Relaxed surfaces of CaMgF4 (P21/c)

Miller indices refer to the conventional cell with roughly a = 7.7 Å, b = 5.4 Å, c = 7.5 Å, beta = 101.5°. A slab's termination, or an adsorbate's site, needn't be the most stable one. Unless it was free, the lattice is the bulk crystal's, which may come from another functional.

A (100) slab (8 Ca, 32 F and 8 Mg atoms), relaxed in r2SCAN:
48
Lattice="5.3378 0 0 0 7.4885 0 0 0 28.241" pbc="T T F"
F 0.026 0.646 7.537
F 2.643 4.39 7.537
F 2.607 0.284 8.029
F 0.062 4.028 8.029
Ca 1.478 2.312 8.066
Ca 1.191 6.057 8.066
Mg 4.159 0.633 9.19
F 3.414 2.468 9.181
Mg 3.848 4.377 9.19
F 4.593 6.212 9.181
F 0.541 1.379 9.936
F 2.128 5.124 9.936
F 3.226 0.408 10.939
F 4.781 4.152 10.939
Mg 1.484 1.122 11.624
Mg 1.185 4.866 11.624
F 1.948 3.035 11.686
F 0.721 6.779 11.686
F 5.312 1.505 12.854
Ca 3.855 3.204 12.921
F 2.695 5.25 12.854
Ca 4.152 6.948 12.921
F 2.598 1.088 13.339
F 0.071 4.833 13.339
F 2.74 3.37 14.902
F 5.267 7.114 14.902
Ca 1.483 1.254 15.32
Ca 1.186 4.999 15.32
F 0.026 2.953 15.387
F 2.643 6.697 15.387
F 3.39 1.423 16.555
Mg 3.854 3.336 16.617
F 4.617 5.167 16.555
Mg 4.153 7.08 16.617
F 0.557 0.306 17.302
F 2.112 4.05 17.302
F 4.797 3.079 18.305
F 3.21 6.823 18.305
Mg 1.49 0.081 19.051
F 1.924 1.99 19.06
Mg 1.179 3.826 19.051
F 0.745 5.735 19.06
F 5.276 0.43 20.212
Ca 3.86 2.146 20.175
F 2.73 4.174 20.212
Ca 4.147 5.89 20.175
F 2.695 0.068 20.704
F 5.312 3.812 20.704

A (001) slab (8 Ca, 32 F and 8 Mg atoms), relaxed in r2SCAN:
48
Lattice="5.3378 0 0 0 7.469 0 0 0 28.9308" pbc="T T F"
F 0.747 5.934 7.542
F 2.841 2.73 7.959
Ca 4.183 4.917 7.983
F 5.281 3.025 8.281
F 3.266 7.151 8.356
Mg 4.137 1.428 8.612
F 0.528 0.777 9.265
Mg 1.466 6.547 9.257
F 2.625 4.915 9.581
Ca 1.509 2.936 9.862
F 5.306 5.349 9.922
F 3.324 1.646 10.344
F 1.93 6.785 11.199
F 0.081 2.972 11.609
Ca 3.826 5.577 11.592
F 2.789 3.609 12.004
F 4.773 0.157 12.223
Mg 3.869 1.888 12.223
Mg 1.186 7.104 13.021
F 2.133 1.348 13.054
F 0.072 5.358 13.214
Ca 1.198 3.441 13.639
F 2.682 5.921 13.584
F 4.648 2.235 14.009
F 0.69 7.26 14.922
F 2.656 3.573 15.347
Ca 4.14 6.054 15.292
F 5.266 4.137 15.717
F 3.205 0.677 15.876
Mg 4.152 2.39 15.91
Mg 1.469 0.138 16.708
F 0.564 1.868 16.708
F 2.549 5.886 16.927
Ca 1.512 3.917 17.339
F 5.257 6.522 17.322
F 3.407 2.71 17.732
F 2.014 0.379 18.587
F 0.032 4.146 19.008
Ca 3.829 6.558 19.069
F 2.713 4.58 19.35
F 4.81 1.249 19.665
Mg 3.872 2.947 19.673
Mg 1.201 0.597 20.319
F 2.072 2.344 20.575
F 0.057 6.47 20.65
Ca 1.154 4.577 20.948
F 2.497 6.765 20.972
F 4.591 3.561 21.389
